Relaxed crystal structures

FeTi3S6 (P-31c), relaxed in r2SCAN:
{"group": "P-31c", "cell": {"a": 6.029, "c": 11.458}, "sites": [["Fe", "2b", 0, 0, 0], ["Ti", "2c", "1/3", "2/3", 0.25], ["Ti", "4f", "1/3", "2/3", 0.4986], ["S", "12i", 0.0051, 0.3383, 0.1235]]}

TiFeGe (Ima2), no spin, relaxed in r2SCAN:
{"group": "Ima2", "cell": {"a": 7.045, "b": 10.869, "c": 6.295}, "sites": [["Ti", "4b", 0.25, 0.002, 0], ["Ti", "4b", 0.25, 0.2289, 0.3453], ["Ti", "4b", 0.25, 0.6933, 0.8867], ["Fe", "4a", 0, 0, 0.3355], ["Fe", "8c", 0.0382, 0.6231, 0.2039], ["Ge", "4b", 0.25, 0.0336, 0.5876], ["Ge", "8c", 0.0078, 0.6672, 0.5794]]}

Ti5Fe4Sb4 (R3m), relaxed in r2SCAN:
{"group": "R3m", "cell": {"a": 4.27, "c": 41.728}, "sites": [["Ti", "3a", 0, 0, 0], ["Ti", "3a", 0, 0, 0.0675], ["Ti", "3a", 0, 0, 0.2556], ["Ti", "3a", 0, 0, 0.5063], ["Ti", "3a", 0, 0, 0.7587], ["Fe", "3a", 0, 0, 0.1931], ["Fe", "3a", 0, 0, 0.4391], ["Fe", "3a", 0, 0, 0.6923], ["Fe", "3a", 0, 0, 0.9422], ["Sb", "3a", 0, 0, 0.133], ["Sb", "3a", 0, 0, 0.3725], ["Sb", "3a", 0, 0, 0.6289], ["Sb", "3a", 0, 0, 0.8804]]}
